Relaxed structures: Pm-3m ZrIr3(110) on Pm-3m LaAlO3(110)

1 cell of ZrIr3(110) on 1 of LaAlO3(110), with [001] along [001]; the film is strained by −4.3% and −4.3% in the plane and +3.1% along its normal. The learned potential PET-MAD placed the film on the substrate, for up to three pairs of terminations. DFT then relaxed up to 6 Å on each side of the interface, with the rest of the substrate held and the rest of the film rigid, and the same atoms of each slab alone.

The interface (7 Al, 15 Ir, 7 La, 21 O and 5 Zr atoms), relaxed in r2SCAN+rVV10:
55
Lattice="3.7748 0 0 0 5.3384 0 0 0 46.08" pbc="T T F"
O 1.888 4.324 6.608
O 0.001 2.528 7.509
La 0.001 5.275 7.573
Al 1.889 2.824 7.682
O 1.889 1.278 8.817
O 1.887 3.895 9.135
O 0 0.019 10.293
Al 1.888 0.003 10.292
La 3.773 2.647 10.318
O 1.888 1.38 11.586
O 1.89 4.064 11.701
La 0 0 12.969
O 0 2.669 12.969
Al 1.887 2.669 12.969
O 1.887 1.335 14.303
O 1.887 4.004 14.303
O 0 0 15.638
Al 1.887 0 15.638
La 0 2.669 15.638
O 1.887 1.335 16.973
O 1.887 4.004 16.973
La 0 0 18.307
O 0 2.669 18.307
Al 1.887 2.669 18.307
O 1.887 4.069 19.575
O 1.887 1.391 19.719
O 0.001 0.021 20.997
La 0 2.665 20.958
Al 1.888 5.318 20.998
O 1.887 3.855 22.141
O 1.887 1.167 22.526
O 0 2.565 23.59
Al 1.887 2.727 23.551
La 0 0.038 23.774
O 1.887 4.129 24.705
Zr 1.889 3.786 26.728
Ir 1.889 1.161 26.803
Ir 0.001 5.173 28.093
Ir 0.001 2.462 28.161
Ir 1.889 3.821 29.574
Zr 1.889 1.148 29.697
Ir 0.001 2.493 31.068
Ir 0.001 5.148 31.076
Ir 1.888 1.152 32.499
Zr 1.889 3.819 32.499
Ir 0.001 2.486 33.941
Ir 0.001 5.156 33.932
Zr 1.889 1.153 35.352
Ir 1.89 3.822 35.35
Ir 0.001 2.488 36.785
Ir 0.002 5.154 36.786
Ir 1.891 1.154 38.233
Zr 1.891 3.823 38.213
Ir 0.004 2.471 39.531
Ir 0.001 5.173 39.528

The strained slab of Pm-3m ZrIr3(110) alone (15 Ir and 5 Zr atoms), relaxed in r2SCAN+rVV10:
20
Lattice="3.7748 0 0 0 5.3384 0 0 0 25.92" pbc="T T F"
Zr 1.89 3.821 6.581
Ir 1.89 1.151 6.665
Ir 0.002 2.476 7.926
Ir 0.002 5.166 7.925
Ir 1.89 3.821 9.346
Zr 1.89 1.151 9.486
Ir 0.002 2.494 10.878
Ir 0.002 5.147 10.879
Ir 1.889 1.151 12.303
Zr 1.89 3.819 12.304
Ir 0.002 2.486 13.745
Ir 0.002 5.156 13.737
Zr 1.89 1.153 15.156
Ir 1.891 3.822 15.155
Ir 0.002 2.487 16.589
Ir 0.003 5.154 16.591
Ir 1.892 1.154 18.037
Zr 1.892 3.823 18.017
Ir 0.005 2.471 19.335
Ir 0.002 5.173 19.332

The interface (7 Al, 15 Ir, 7 La, 21 O and 5 Zr atoms), relaxed in r2SCAN+rVV10:
55
Lattice="3.7748 0 0 0 5.3384 0 0 0 46.08" pbc="T T F"
O 1.888 4.324 6.675
O 0.001 2.528 7.576
La 0.001 5.275 7.64
Al 1.889 2.824 7.749
O 1.889 1.278 8.884
O 1.887 3.895 9.201
O 0 0.019 10.359
Al 1.888 0.003 10.359
La 3.773 2.647 10.385
O 1.888 1.38 11.653
O 1.89 4.064 11.768
La 0 0 13.035
O 0 2.669 13.035
Al 1.887 2.669 13.035
O 1.887 1.335 14.37
O 1.887 4.004 14.37
O 0 0 15.704
Al 1.887 0 15.704
La 0 2.669 15.704
O 1.887 1.335 17.039
O 1.887 4.004 17.039
La 0 0 18.374
O 0 2.669 18.374
Al 1.887 2.669 18.374
O 1.887 4.062 19.652
O 1.887 1.382 19.771
La 0 2.671 21.039
O 3.774 0.021 21.069
Al 1.887 5.325 21.057
O 1.887 3.882 22.236
O 1.887 1.221 22.539
O 0 2.587 23.676
Al 1.887 2.728 23.668
La 0 0.059 23.778
O 1.887 4.241 24.701
Ir 1.885 1.518 26.515
Ir 1.885 4.224 26.651
Ir 3.772 0.211 27.959
Zr 3.773 2.858 28.005
Ir 1.885 1.517 29.476
Ir 1.885 4.202 29.457
Zr 3.772 0.202 30.904
Ir 3.772 2.878 30.871
Ir 1.885 1.542 32.323
Ir 1.885 4.21 32.331
Ir 3.773 0.207 33.763
Zr 3.773 2.874 33.764
Ir 1.885 1.548 35.187
Ir 1.885 4.202 35.183
Zr 3.774 0.206 36.609
Ir 3.773 2.875 36.679
Ir 1.886 1.542 38.097
Ir 1.886 4.206 38.1
Ir 3.774 0.204 39.386
Zr 0 2.876 39.479

The strained slab of Pm-3m ZrIr3(110) alone (15 Ir and 5 Zr atoms), relaxed in r2SCAN+rVV10:
20
Lattice="3.7748 0 0 0 5.3384 0 0 0 25.92" pbc="T T F"
Ir 1.881 1.594 6.548
Ir 1.88 4.281 6.548
Ir 3.768 0.268 7.916
Zr 3.768 2.937 7.869
Ir 1.88 1.603 9.315
Ir 1.88 4.271 9.315
Ir 3.768 2.937 10.746
Zr 3.768 0.267 10.77
Ir 1.88 1.603 12.178
Ir 1.88 4.271 12.186
Ir 3.768 0.267 13.618
Zr 3.769 2.935 13.619
Ir 1.881 1.609 15.042
Ir 1.881 4.263 15.038
Zr 3.769 0.267 16.464
Ir 3.769 2.936 16.534
Ir 1.881 1.603 17.952
Ir 1.881 4.267 17.955
Ir 3.769 0.265 19.241
Zr 3.77 2.936 19.334
